Relaxed structures from a DFT study of these cases:
- MoO2Cl2 adsorbed on a full inhibitor layer of butylamine (bound by BuNH2 → C4H11N*; 1.7 per nm²) on amorphous Si3N4 with 4.3 NH2 and 4.3 NH per nm²
- the reaction N-H* + MoO2Cl2 → N-MoO2Cl* + HCl at a full inhibitor layer of butylamine (bound by BuNH2 → C4H11N*; 1.7 per nm²) on amorphous Si3N4 with 4.3 NH2 and 4.3 NH per nm²
- the reaction [C4H11N]* + MoO2Cl2 → [C4H11N]·MoO2Cl2 at a full inhibitor layer of butylamine (bound by BuNH2 → C4H11N*; 1.7 per nm²) on amorphous Si3N4 with 4.3 NH2 and 4.3 NH per nm²
- MoO2Cl2 adsorbed on a full inhibitor layer of butylamine (bound by BuNH2 → C4H11N*; 1.7 per nm²), less one molecule per cell, on amorphous Si3N4 with 4.3 NH2 and 4.3 NH per nm²
- the reaction N-H* + MoO2Cl2 → N-MoO2Cl* + HCl at a full inhibitor layer of butylamine (bound by BuNH2 → C4H11N*; 1.7 per nm²), less one molecule per cell, on amorphous Si3N4 with 4.3 NH2 and 4.3 NH per nm²
- the reaction [C4H11N]* + MoO2Cl2 → [C4H11N]·MoO2Cl2 at a full inhibitor layer of butylamine (bound by BuNH2 → C4H11N*; 1.7 per nm²), less one molecule per cell, on amorphous Si3N4 with 4.3 NH2 and 4.3 NH per nm²

They can include metastable forms and reference structures, such as a clean host or a free molecule. Learned potentials proposed many of the starting structures, and made any amorphous part.

A slab (C8Cl2H50MoN48O2Si31), relaxed in r2SCAN+rVV10 with the first 39 atoms held:
142
Lattice="10.7284 0 0 0.5929 10.8538 0 0 0 25" pbc="T T F"
H 2.188 4.547 6
H 5.754 2.33 6.18
H 10.494 4.261 6.169
H 3.997 7.335 6.398
H 6.981 8.052 6.418
H 3.483 2.948 6.589
H 6.258 10.457 6.727
H 5.228 4.859 6.786
Si 1.007 4.577 6.898
H 1.956 8.568 7.009
H 10.335 1.802 7.179
N 3.734 6.919 7.282
Si 5.192 1.868 7.478
N 3.711 2.662 7.536
N 8.811 6.255 7.483
H 2.967 10.382 7.474
N 5.474 0.144 7.553
H 8.732 0.884 7.606
H 11.187 8.916 7.608
N 0.959 6.191 7.706
Si 7.428 7.49 7.714
N 8.138 0.096 7.828
Si 4.791 5.75 7.882
Si 2.231 7.385 7.867
N 10.335 8.554 8.019
N 1.193 3.546 8.275
Si 10.277 6.88 8.401
N 3.258 10.443 8.433
Si 10.619 2.415 8.501
N 6.178 6.616 8.522
Si 6.697 0.455 8.707
N 6.376 2.136 8.839
Si 2.889 3.427 8.774
Si 9.291 9.658 8.783
Si 8.696 4.95 8.914
N 7.897 8.588 8.904
N 9.094 3.269 8.985
N 3.942 4.813 9.137
N 2.371 7.853 9.543
Si 2.195 0.782 9.606
N 0.481 1.083 9.595
Si 3.488 9.25 9.63
Si 7.539 2.995 9.781
N 9.811 5.957 9.777
N 7.291 4.711 9.937
N 3.058 2.232 10.004
N 5.017 8.677 10.04
Si 6.71 8.967 10.101
Si 6.462 6.214 10.227
N 7.041 10.661 10.288
N 9.623 10.396 10.416
Si 3.95 5.047 10.841
N 3.264 10.525 10.817
Si 10.566 0.049 11.003
Si 1.936 7.07 11.141
N 8.105 2.128 11.182
N 5.05 6.239 11.247
N 7.042 7.637 11.173
Si 7.759 0.388 11.253
N 2.329 5.316 11.312
Si 10.019 5.692 11.436
Si 3.651 2.376 11.636
N 4.645 3.704 11.603
Si 4.73 7.899 11.621
N 10.55 4.04 11.721
N 11.085 6.972 11.842
N 0.926 9.527 11.893
Si 9.534 2.665 12.14
N 3.059 7.934 12.165
N 10.533 1.25 12.309
Si 1.437 4.202 12.349
Si 4.137 10.579 12.277
N 4.53 1.105 12.393
H 5.29 3.858 12.365
N 8.649 5.846 12.432
N 2.211 2.646 12.586
H 6.146 9.498 12.641
Si 7.891 7.364 12.679
Si 10.536 8.444 12.684
N 5.166 9.236 12.687
N 7.27 0.239 12.908
H 8.317 5.031 12.927
N 8.925 8.605 13.006
Si 1.294 1.319 13.216
Si 2.153 9.104 13.222
H 8.187 10.139 13.255
Si 5.907 1.114 13.416
N 2.841 10.742 13.424
N 8.953 3.109 13.728
H 6.067 6.415 13.864
H 7.025 3.148 14.014
N 1.263 4.736 14.007
N 6.744 7.16 13.993
N 6.149 2.639 14.082
H 0.884 5.674 14.096
N 0.797 8.582 14.114
H 9.542 3.774 14.217
H 8.722 2.336 14.34
H 4.316 8.742 14.383
H 5.389 3.122 14.536
H 2.131 4.694 14.531
H 3.736 6.551 14.686
H 5.99 9.953 14.662
H 0.563 2.819 14.831
N 3.389 8.59 14.797
N 5.342 0.092 14.919
N 0.851 1.833 14.901
H 7.221 6.991 14.871
H 0.771 7.99 14.926
H 4.342 0.272 15.061
H 10.766 1.316 15.232
H 8.016 0.133 15.303
C 3.386 7.267 15.433
O 3.386 2.659 15.486
H 5.045 4.913 15.463
H 3.23 9.316 15.494
H 2.359 6.99 15.685
H 8.001 9.493 15.959
C 6.074 0.306 16.211
C 8.064 10.571 16.156
H 6.1 1.382 16.388
O 2.54 0.231 16.505
C 5.327 4.959 16.518
H 5.234 7.633 16.461
H 10.763 10.353 16.501
Mo 2.316 1.912 16.572
H 6.347 5.349 16.57
C 4.236 7.241 16.697
H 5.335 3.94 16.905
H 6.076 10.694 17.005
H 3.375 5.373 17.338
C 4.365 5.843 17.298
H 3.789 7.927 17.425
H 10.075 9.037 17.425
C 10.204 10.122 17.412
C 8.855 10.828 17.432
Cl 0.406 2.905 17.535
H 8.409 1.053 17.554
H 4.702 5.916 18.335
H 10.816 10.401 18.27
H 8.279 10.498 18.303
Cl 3.42 2.379 18.551

A slab (C8Cl2H50MoN48O2Si31), relaxed in r2SCAN+rVV10 with the first 39 atoms held:
142
Lattice="10.7284 0 0 0.5929 10.8538 0 0 0 25" pbc="T T F"
H 2.188 4.547 6
H 5.754 2.33 6.18
H 10.494 4.261 6.169
H 3.997 7.335 6.398
H 6.981 8.052 6.418
H 3.483 2.948 6.589
H 6.258 10.457 6.727
H 5.228 4.859 6.786
Si 1.007 4.577 6.898
H 1.956 8.568 7.009
H 10.335 1.802 7.179
N 3.734 6.919 7.282
Si 5.192 1.868 7.478
N 3.711 2.662 7.536
N 8.811 6.255 7.483
H 2.967 10.382 7.474
N 5.474 0.144 7.553
H 8.732 0.884 7.606
H 11.187 8.916 7.608
N 0.959 6.191 7.706
Si 7.428 7.49 7.714
N 8.138 0.096 7.828
Si 4.791 5.75 7.882
Si 2.231 7.385 7.867
N 10.335 8.554 8.019
N 1.193 3.546 8.275
Si 10.277 6.88 8.401
N 3.258 10.443 8.433
Si 10.619 2.415 8.501
N 6.178 6.616 8.522
Si 6.697 0.455 8.707
N 6.376 2.136 8.839
Si 2.889 3.427 8.774
Si 9.291 9.658 8.783
Si 8.696 4.95 8.914
N 7.897 8.588 8.904
N 9.094 3.269 8.985
N 3.942 4.813 9.137
N 2.371 7.853 9.543
Si 2.196 0.782 9.607
N 0.482 1.082 9.591
Si 3.489 9.252 9.632
Si 7.538 2.995 9.779
N 9.814 5.955 9.774
N 7.29 4.711 9.937
N 3.056 2.233 10.005
N 5.018 8.679 10.043
Si 6.712 8.966 10.102
Si 6.459 6.213 10.225
N 7.045 10.66 10.293
N 9.624 10.395 10.417
Si 3.951 5.045 10.842
N 3.266 10.527 10.82
Si 10.568 0.048 10.999
Si 1.937 7.073 11.142
N 8.106 2.127 11.177
N 5.047 6.241 11.247
N 7.047 7.629 11.165
Si 7.763 0.388 11.257
N 2.334 5.317 11.327
Si 10.028 5.687 11.43
Si 3.652 2.373 11.636
N 4.649 3.701 11.599
Si 4.728 7.902 11.622
N 10.556 4.033 11.711
N 11.087 6.971 11.839
N 0.923 9.528 11.893
Si 9.536 2.663 12.131
N 3.057 7.942 12.162
N 10.538 1.25 12.302
Si 1.437 4.193 12.348
Si 4.139 10.575 12.285
N 4.532 1.102 12.392
H 5.282 3.853 12.371
N 8.663 5.837 12.428
N 2.219 2.643 12.596
H 6.148 9.493 12.645
Si 7.895 7.35 12.665
Si 10.531 8.442 12.68
N 5.168 9.231 12.696
N 7.285 0.267 12.922
H 8.313 5.017 12.902
N 8.919 8.597 12.999
Si 1.293 1.314 13.219
Si 2.147 9.11 13.223
H 8.187 10.174 13.28
Si 5.905 1.134 13.415
N 2.843 10.738 13.433
N 8.94 3.1 13.715
H 6.051 6.386 13.784
H 7.01 3.171 14.026
N 1.226 4.704 14.011
N 6.74 7.11 13.965
N 6.126 2.673 14.063
H 0.797 5.619 14.111
N 0.787 8.589 14.111
H 9.544 3.732 14.229
H 8.689 2.31 14.297
H 3.44 6.525 14.342
H 4.31 8.707 14.433
H 5.382 3.124 14.572
H 2.083 4.701 14.553
H 6.141 9.96 14.68
H 0.632 2.858 14.814
H 7.215 6.871 14.828
N 3.369 8.53 14.801
N 5.408 0.093 14.919
N 0.822 1.845 14.889
H 0.761 7.998 14.924
H 4.399 0.208 15.059
H 10.678 1.402 15.171
C 3.3 7.131 15.242
H 8.001 9.008 15.366
H 4.38 4.76 15.498
O 3.45 2.18 15.559
H 2.292 6.927 15.611
H 3.179 9.177 15.565
H 7.063 0.917 15.931
H 5.307 7.092 15.972
C 6.131 0.417 16.199
C 4.323 6.744 16.297
C 8.155 9.203 16.433
C 4.352 5.231 16.49
H 9.073 9.801 16.48
O 2.061 0.018 16.607
Mo 2.203 1.704 16.613
H 5.514 1.139 16.734
H 9.163 7.3 16.693
H 6.479 4.99 16.826
H 3.413 4.9 16.95
C 7.005 10.022 17.014
H 7.454 7.277 17.145
H 6.093 9.415 17.083
H 4.102 7.244 17.248
C 8.365 7.883 17.159
C 5.533 4.741 17.314
H 5.498 3.659 17.45
Cl 0.504 3.103 17.462
H 7.242 10.328 18.037
H 8.632 8.038 18.207
H 5.538 5.197 18.306
Cl 3.302 2.009 18.63

A slab (C8Cl2H50MoN48O2Si31), relaxed in r2SCAN+rVV10 with the first 39 atoms held:
142
Lattice="10.7284 0 0 0.5929 10.8538 0 0 0 25" pbc="T T F"
H 2.188 4.547 6
H 5.754 2.33 6.18
H 10.494 4.261 6.169
H 3.997 7.335 6.398
H 6.981 8.052 6.418
H 3.483 2.948 6.589
H 6.258 10.457 6.727
H 5.228 4.859 6.786
Si 1.007 4.577 6.898
H 1.956 8.568 7.009
H 10.335 1.802 7.179
N 3.734 6.919 7.282
Si 5.192 1.868 7.478
N 3.711 2.662 7.536
N 8.811 6.255 7.483
H 2.967 10.382 7.474
N 5.474 0.144 7.553
H 8.732 0.884 7.606
H 11.187 8.916 7.608
N 0.959 6.191 7.706
Si 7.428 7.49 7.714
N 8.138 0.096 7.828
Si 4.791 5.75 7.882
Si 2.231 7.385 7.867
N 10.335 8.554 8.019
N 1.193 3.546 8.275
Si 10.277 6.88 8.401
N 3.258 10.443 8.433
Si 10.619 2.415 8.501
N 6.178 6.616 8.522
Si 6.697 0.455 8.707
N 6.376 2.136 8.839
Si 2.889 3.427 8.774
Si 9.291 9.658 8.783
Si 8.696 4.95 8.914
N 7.897 8.588 8.904
N 9.094 3.269 8.985
N 3.942 4.813 9.137
N 2.371 7.853 9.543
Si 2.195 0.783 9.606
N 0.482 1.084 9.595
Si 3.488 9.25 9.631
Si 7.539 2.994 9.78
N 9.811 5.957 9.776
N 7.29 4.711 9.937
N 3.058 2.232 10.004
N 5.018 8.677 10.039
Si 6.71 8.968 10.1
Si 6.462 6.213 10.227
N 7.041 10.661 10.289
N 9.623 10.396 10.418
Si 3.951 5.046 10.84
N 3.265 10.526 10.817
Si 10.566 0.048 11.004
Si 1.937 7.071 11.141
N 8.104 2.128 11.182
N 5.05 6.239 11.247
N 7.043 7.637 11.172
Si 7.758 0.388 11.255
N 2.332 5.317 11.319
Si 10.021 5.691 11.434
Si 3.652 2.375 11.635
N 4.648 3.703 11.601
Si 4.732 7.9 11.619
N 10.551 4.038 11.72
N 11.087 6.97 11.842
N 0.925 9.527 11.895
Si 9.534 2.664 12.138
N 3.061 7.937 12.161
N 10.535 1.25 12.309
Si 1.438 4.198 12.348
Si 4.138 10.578 12.278
N 4.53 1.106 12.394
H 5.295 3.863 12.359
N 8.649 5.843 12.426
N 2.214 2.645 12.587
H 6.148 9.498 12.639
Si 7.894 7.362 12.675
Si 10.537 8.441 12.686
N 5.168 9.235 12.688
N 7.269 0.246 12.912
H 8.327 5.031 12.931
N 8.927 8.604 13.009
Si 1.295 1.316 13.217
Si 2.153 9.105 13.221
H 8.184 10.15 13.263
Si 5.902 1.116 13.424
N 2.843 10.739 13.427
N 8.945 3.106 13.724
H 6.071 6.41 13.865
H 7.01 3.157 14.01
N 1.252 4.72 14.012
N 6.753 7.151 13.993
N 6.142 2.638 14.106
H 0.855 5.65 14.105
N 0.799 8.581 14.115
H 9.546 3.749 14.226
H 8.698 2.327 14.322
H 4.317 8.736 14.385
H 5.365 3.139 14.509
H 2.12 4.695 14.537
H 3.632 6.525 14.477
H 5.986 9.947 14.657
H 0.612 2.843 14.823
N 3.39 8.555 14.788
N 5.333 0.084 14.918
N 0.854 1.843 14.899
H 7.243 6.973 14.863
H 0.779 7.984 14.924
H 4.33 0.263 15.05
H 10.744 1.364 15.222
H 8.004 0.151 15.324
C 3.393 7.185 15.317
O 3.407 2.569 15.506
H 3.223 9.233 15.531
H 2.384 6.926 15.65
H 4.82 4.957 15.943
H 7.995 9.496 15.95
H 5.35 7.4 16.149
C 6.053 0.294 16.219
C 8.047 10.571 16.166
H 6.066 1.368 16.406
O 2.476 0.173 16.513
C 4.38 6.993 16.458
H 10.748 10.37 16.537
Mo 2.303 1.857 16.581
C 4.546 5.528 16.84
H 6.053 10.668 17.002
H 3.583 5.122 17.172
H 4.053 7.572 17.33
H 10.056 9.03 17.425
C 10.179 10.116 17.436
Cl 0.406 2.89 17.536
C 8.825 10.814 17.454
H 8.371 1.038 17.594
H 6.572 5.676 17.595
C 5.594 5.312 17.921
H 5.693 4.255 18.173
H 10.778 10.382 18.308
H 8.241 10.466 18.314
Cl 3.389 2.292 18.576
H 5.328 5.847 18.836

A slab (C8H50N48Si31), relaxed in r2SCAN+rVV10 with the first 39 atoms held:
137
Lattice="10.7284 0 0 0.5929 10.8538 0 0 0 27.5" pbc="T T F"
H 2.188 4.547 6
H 5.754 2.33 6.18
H 10.494 4.261 6.169
H 3.997 7.335 6.398
H 6.981 8.052 6.417
H 3.483 2.948 6.589
H 6.258 10.457 6.727
H 5.228 4.859 6.786
Si 1.007 4.577 6.898
H 1.956 8.568 7.009
H 10.335 1.802 7.178
N 3.734 6.919 7.282
Si 5.192 1.868 7.478
N 3.711 2.662 7.536
N 8.811 6.255 7.483
H 2.967 10.382 7.474
N 5.474 0.144 7.553
H 8.732 0.884 7.605
H 11.187 8.916 7.608
N 0.959 6.191 7.706
Si 7.428 7.49 7.714
N 8.138 0.096 7.828
Si 4.791 5.75 7.882
Si 2.231 7.385 7.867
N 10.335 8.554 8.019
N 1.193 3.546 8.275
Si 10.277 6.88 8.401
N 3.258 10.443 8.433
Si 10.619 2.415 8.501
N 6.178 6.616 8.522
Si 6.697 0.455 8.707
N 6.376 2.136 8.839
Si 2.889 3.427 8.774
Si 9.291 9.658 8.783
Si 8.696 4.95 8.914
N 7.897 8.588 8.904
N 9.094 3.269 8.985
N 3.942 4.813 9.137
N 2.371 7.853 9.543
Si 2.186 0.782 9.604
N 0.475 1.084 9.586
Si 3.484 9.254 9.632
Si 7.554 2.985 9.768
N 9.804 5.959 9.776
N 7.278 4.702 9.934
N 3.048 2.231 10.005
N 5.017 8.691 10.042
Si 6.71 8.969 10.1
Si 6.46 6.219 10.221
N 7.043 10.662 10.287
N 9.625 10.397 10.417
Si 3.923 5.065 10.848
N 3.246 10.524 10.818
Si 10.568 0.06 11.012
Si 1.924 7.074 11.14
N 8.094 2.128 11.183
N 5.04 6.253 11.22
N 7.046 7.636 11.168
Si 7.762 0.386 11.252
N 2.308 5.318 11.316
Si 10.012 5.684 11.433
Si 4.723 7.908 11.618
Si 3.596 2.391 11.654
H 5.556 3.649 11.658
N 4.554 3.762 11.744
N 10.54 4.035 11.709
N 11.073 6.97 11.841
N 0.908 9.522 11.893
Si 9.541 2.654 12.145
N 3.052 7.939 12.16
N 10.537 1.246 12.308
Si 4.119 10.585 12.281
N 4.514 1.12 12.369
Si 1.414 4.203 12.365
N 8.633 5.829 12.415
N 2.184 2.658 12.611
H 6.14 9.508 12.627
Si 7.883 7.346 12.674
Si 10.523 8.435 12.69
N 5.161 9.242 12.693
N 7.259 0.229 12.906
H 8.358 5.032 12.972
N 8.913 8.585 13.035
Si 2.133 9.119 13.193
H 8.156 10.12 13.242
Si 1.266 1.336 13.318
Si 5.902 1.139 13.375
N 2.838 10.726 13.437
N 8.964 3.09 13.741
H 5.423 3.353 13.771
H 6.061 6.344 13.778
N 6.131 2.677 14.036
H 7.066 3.089 13.976
N 1.222 4.78 14.002
N 6.72 7.095 13.969
H 0.935 5.752 14.054
N 0.801 8.575 14.113
H 9.634 3.701 14.201
H 8.844 2.268 14.325
H 3.532 6.492 14.353
H 4.333 8.675 14.417
H 2.054 4.656 14.565
H 5.861 10.02 14.634
H 7.204 6.856 14.828
N 3.407 8.49 14.817
N 5.31 0.158 14.895
H 0.803 7.943 14.896
H 4.333 0.438 15.034
N 0.965 1.77 14.957
H 0.687 2.73 15.117
C 3.352 7.09 15.251
H 8.598 10.76 15.252
H 0.403 1.134 15.507
H 4.638 4.739 15.562
H 2.334 6.863 15.58
H 3.238 9.132 15.586
H 7.795 9.352 15.889
H 5.324 7.098 16.078
C 7.997 10.41 16.096
C 6.096 0.322 16.16
H 6.262 1.393 16.285
C 4.336 6.713 16.347
H 10.661 9.944 16.411
C 4.411 5.201 16.53
H 3.429 4.816 16.828
H 6.073 10.817 16.989
H 6.456 5.112 17.233
H 4.048 7.192 17.292
H 9.846 8.647 17.26
C 10.086 9.712 17.312
C 8.811 10.546 17.376
H 8.47 0.748 17.531
C 5.464 4.773 17.542
H 5.502 3.686 17.641
H 10.718 9.874 18.186
H 8.21 10.244 18.241
H 5.259 5.194 18.53

A slab (C8H50N48Si31), relaxed in r2SCAN+rVV10 with the first 39 atoms held:
137
Lattice="10.7284 0 0 0.5929 10.8538 0 0 0 27.5" pbc="T T F"
H 2.188 4.547 6
H 5.754 2.33 6.18
H 10.494 4.261 6.169
H 3.997 7.335 6.398
H 6.981 8.052 6.417
H 3.483 2.948 6.589
H 6.258 10.457 6.727
H 5.228 4.859 6.786
Si 1.007 4.577 6.898
H 1.956 8.568 7.009
H 10.335 1.802 7.178
N 3.734 6.919 7.282
Si 5.192 1.868 7.478
N 3.711 2.662 7.536
N 8.811 6.255 7.483
H 2.967 10.382 7.474
N 5.474 0.144 7.553
H 8.732 0.884 7.605
H 11.187 8.916 7.608
N 0.959 6.191 7.706
Si 7.428 7.49 7.714
N 8.138 0.096 7.828
Si 4.791 5.75 7.882
Si 2.231 7.385 7.867
N 10.335 8.554 8.019
N 1.193 3.546 8.275
Si 10.277 6.88 8.401
N 3.258 10.443 8.433
Si 10.619 2.415 8.501
N 6.178 6.616 8.522
Si 6.697 0.455 8.707
N 6.376 2.136 8.839
Si 2.889 3.427 8.774
Si 9.291 9.658 8.783
Si 8.696 4.95 8.914
N 7.897 8.588 8.904
N 9.094 3.269 8.985
N 3.942 4.813 9.137
N 2.371 7.853 9.543
Si 2.187 0.783 9.604
N 0.475 1.084 9.586
Si 3.485 9.253 9.631
Si 7.554 2.985 9.768
N 9.803 5.96 9.777
N 7.276 4.701 9.929
N 3.051 2.231 10.005
N 5.017 8.689 10.039
Si 6.709 8.969 10.099
Si 6.461 6.218 10.221
N 7.042 10.662 10.288
N 9.624 10.398 10.417
Si 3.925 5.063 10.849
N 3.248 10.524 10.817
Si 10.567 0.059 11.013
Si 1.923 7.072 11.14
N 8.091 2.129 11.185
N 5.04 6.254 11.217
N 7.048 7.636 11.167
Si 7.761 0.386 11.254
N 2.309 5.317 11.316
Si 10.008 5.684 11.435
Si 4.722 7.907 11.615
Si 3.6 2.39 11.655
H 5.559 3.654 11.671
N 4.556 3.762 11.748
N 10.538 4.038 11.715
N 11.073 6.967 11.844
N 0.909 9.521 11.891
Si 9.538 2.655 12.148
N 3.052 7.937 12.161
N 10.537 1.247 12.308
Si 4.12 10.584 12.279
N 4.515 1.118 12.372
Si 1.415 4.203 12.365
N 8.619 5.824 12.406
N 2.184 2.656 12.607
H 6.14 9.507 12.614
Si 7.883 7.349 12.674
Si 10.525 8.435 12.69
N 5.162 9.241 12.686
N 7.259 0.23 12.908
H 8.387 5.045 13.007
N 8.916 8.584 13.034
Si 2.134 9.119 13.192
Si 1.269 1.336 13.317
H 8.163 10.128 13.251
Si 5.899 1.128 13.386
N 2.839 10.725 13.435
N 8.964 3.085 13.748
H 5.406 3.333 13.814
H 6.06 6.372 13.809
H 7.046 3.078 14.014
N 1.231 4.78 14.002
N 6.725 7.121 13.979
N 6.117 2.658 14.07
H 0.946 5.752 14.058
N 0.804 8.576 14.113
H 9.65 3.674 14.213
H 8.839 2.255 14.318
H 3.552 6.493 14.393
H 4.332 8.686 14.418
H 2.064 4.655 14.564
H 5.879 9.977 14.592
H 7.212 6.902 14.841
N 3.408 8.5 14.82
N 5.307 0.109 14.882
H 0.799 7.956 14.905
H 4.322 0.366 15.017
N 0.976 1.773 14.956
H 0.735 2.742 15.124
H 8.027 0.023 15.293
C 3.364 7.109 15.278
H 0.391 1.156 15.503
H 2.348 6.879 15.609
H 3.233 9.153 15.579
H 4.687 4.772 15.664
H 7.883 9.375 15.766
H 5.337 7.145 16.11
C 8.014 10.418 16.079
C 6.068 0.246 16.163
H 6.166 1.316 16.356
C 4.349 6.764 16.385
H 10.691 10.048 16.49
C 4.425 5.258 16.611
H 3.433 4.879 16.884
H 6.059 10.653 16.959
H 9.896 8.645 17.17
H 4.058 7.268 17.316
C 10.081 9.71 17.331
H 6.441 5.192 17.401
C 8.768 10.479 17.4
H 8.37 0.673 17.658
C 5.437 4.859 17.674
H 5.471 3.776 17.801
H 8.144 10.077 18.206
H 10.658 9.82 18.251
H 5.19 5.303 18.642

A slab (C8ClH49MoN48O2Si31), relaxed in r2SCAN+rVV10 with the first 39 atoms held:
140
Lattice="10.7284 0 0 0.5929 10.8538 0 0 0 25" pbc="T T F"
H 2.188 4.547 6
H 5.754 2.33 6.18
H 10.494 4.261 6.169
H 3.997 7.335 6.398
H 6.981 8.052 6.418
H 3.483 2.948 6.589
H 6.258 10.457 6.727
H 5.228 4.859 6.786
Si 1.007 4.577 6.898
H 1.956 8.568 7.009
H 10.335 1.802 7.179
N 3.734 6.919 7.282
Si 5.192 1.868 7.478
N 3.711 2.662 7.536
N 8.811 6.255 7.483
H 2.967 10.382 7.474
N 5.474 0.144 7.553
H 8.732 0.884 7.606
H 11.187 8.916 7.608
N 0.959 6.191 7.706
Si 7.428 7.49 7.714
N 8.138 0.096 7.828
Si 4.791 5.75 7.882
Si 2.231 7.385 7.867
N 10.335 8.554 8.019
N 1.193 3.546 8.275
Si 10.277 6.88 8.401
N 3.258 10.443 8.433
Si 10.619 2.415 8.501
N 6.178 6.616 8.522
Si 6.697 0.455 8.707
N 6.376 2.136 8.839
Si 2.889 3.427 8.774
Si 9.291 9.658 8.783
Si 8.696 4.95 8.914
N 7.897 8.588 8.904
N 9.094 3.269 8.985
N 3.942 4.813 9.137
N 2.371 7.853 9.543
Si 2.199 0.788 9.604
N 0.487 1.081 9.572
Si 3.482 9.255 9.635
Si 7.538 2.993 9.777
N 9.821 5.949 9.769
N 3.071 2.233 10.004
N 7.294 4.715 9.952
N 5.014 8.679 10.03
Si 6.705 8.972 10.097
Si 6.448 6.22 10.22
N 7.046 10.664 10.294
N 9.63 10.402 10.409
Si 3.949 5.033 10.845
N 3.264 10.535 10.824
Si 10.584 0.042 10.994
Si 1.936 7.067 11.148
N 8.11 2.133 11.178
N 5.042 6.234 11.243
N 7.016 7.64 11.174
Si 7.77 0.388 11.255
N 2.336 5.307 11.34
Si 10.023 5.687 11.428
Si 3.648 2.365 11.646
N 4.66 3.689 11.605
Si 4.729 7.901 11.61
N 10.554 4.029 11.691
N 11.086 6.954 11.849
N 0.931 9.514 11.88
Si 9.583 2.636 12.09
N 3.061 7.937 12.161
N 10.561 1.241 12.266
Si 1.436 4.166 12.344
Si 4.114 10.578 12.302
N 4.533 1.098 12.423
H 5.287 3.874 12.373
H 7.993 5.063 12.369
N 8.645 5.835 12.422
N 2.221 2.632 12.589
H 6.136 9.498 12.604
Si 7.896 7.37 12.664
Si 10.546 8.435 12.677
N 5.159 9.231 12.683
N 7.292 0.24 12.923
N 8.936 8.604 12.965
Si 2.142 9.108 13.22
Si 1.261 1.346 13.311
H 8.219 10.137 13.257
Si 5.894 1.036 13.455
N 2.833 10.731 13.461
N 9.034 2.934 13.764
H 8.377 3.707 13.821
H 6.01 6.545 13.836
H 8.546 2.08 14.031
N 1.198 4.652 14.017
N 6.776 7.191 14
H 0.778 5.57 14.135
N 0.795 8.568 14.107
N 6.04 2.57 14.196
H 3.54 6.497 14.297
H 5.164 2.998 14.47
H 4.306 8.702 14.454
H 2.049 4.614 14.569
H 6.04 9.786 14.588
N 0.724 1.87 14.847
H 7.294 6.832 14.799
N 3.374 8.48 14.813
H 6.737 2.753 14.906
H 0.763 7.954 14.904
N 5.965 10.764 14.9
H 4.366 0.072 15.027
H 5.07 4.991 15.18
C 3.373 7.063 15.218
H 0.458 1.074 15.425
O 9.6 4.959 15.41
H 8.108 0.201 15.482
Mo 10.338 3.417 15.603
H 2.377 6.797 15.579
H 3.165 9.089 15.6
H 8.126 9.411 15.651
H 5.328 7.299 16.073
C 8.109 10.4 16.128
C 6.088 0.044 16.216
C 4.79 5.227 16.215
C 4.426 6.709 16.264
H 3.904 4.626 16.448
H 6.042 1.093 16.517
O 9.251 2.491 16.526
H 10.787 10.388 16.733
H 6.857 5.386 16.878
H 6.116 10.313 16.947
H 10.173 8.762 17.018
H 6.158 3.79 17.118
C 5.937 4.86 17.146
Cl 1.224 4.024 17.207
H 4.071 6.972 17.266
C 10.181 9.782 17.412
C 8.767 10.338 17.5
H 8.2 0.49 17.93
H 5.696 5.112 18.181
H 8.165 9.714 18.171
H 10.666 9.772 18.388
